Relaxed point defects in Ca5Ag2Sb (I4/mcm)

Each is one defect in a periodic cell, named by the atoms that it adds and removes. Nearby atoms may have rearranged, and its site needn't be the most stable one. Unless it was free, the lattice is the bulk crystal's, which may come from another functional.

One Sb vacancy (Ag12Ca30Sb5, net moment 0.8 μB), relaxed in r2SCAN+rVV10:
47
Lattice="3.9904 3.9904 7.3563 -7.9808 7.9808 0 11.9713 -27.9329 7.3563" pbc="T T T"
Ca 2.698 -6.649 2.12
Ca 1.357 -2.648 2.083
Ca -2.611 -1.334 2.127
Ca -1.37 2.633 2.092
Sb 0.021 -7.959 3.679
Sb -4.004 4.004 3.678
Ca 2.678 -9.333 5.239
Ca 1.351 -5.305 5.24
Ca 1.334 2.611 5.229
Ca -1.332 5.283 5.236
Ca 5.334 -14.622 5.256
Ca -1.366 -2.671 5.288
Ca 2.648 -1.357 5.274
Ca -2.633 1.37 5.265
Ag 6.974 -20.938 7.341
Ag 8.976 -18.96 7.342
Ca 7.995 -15.952 7.341
Ag 1.019 4.956 7.341
Ca -0.009 7.967 7.337
Ag 4.974 -16.967 7.351
Ag 2.993 -14.985 7.359
Ag 6.989 -12.967 7.371
Ca 3.98 -11.986 7.371
Ag 4.996 -8.964 7.362
Ag 3.014 -6.984 7.354
Ca 4.004 -3.981 7.376
Ag 0.986 -2.983 7.372
Ag 4.994 -1.003 7.356
Ag 2.993 0.997 7.356
Ag -0.966 2.971 7.372
Ca -0.001 -0.01 7.563
Ca 6.661 -18.586 9.425
Ca 9.296 -21.303 9.472
Ca 10.632 -17.305 9.457
Ca 5.342 -14.649 9.474
Ca 9.33 -13.306 9.46
Ca 6.615 -10.662 9.501
Ca 5.316 -6.625 9.506
Ca 2.69 -1.332 9.505
Sb 11.95 -19.973 11.033
Sb 8.011 -15.95 11.042
Sb 7.969 -8.011 11.027
Ca 9.312 -18.651 12.564
Ca 10.662 -14.596 12.568
Ca 6.625 -13.297 12.563
Ca 5.325 -9.33 12.609
Ca 7.991 -15.961 14.506
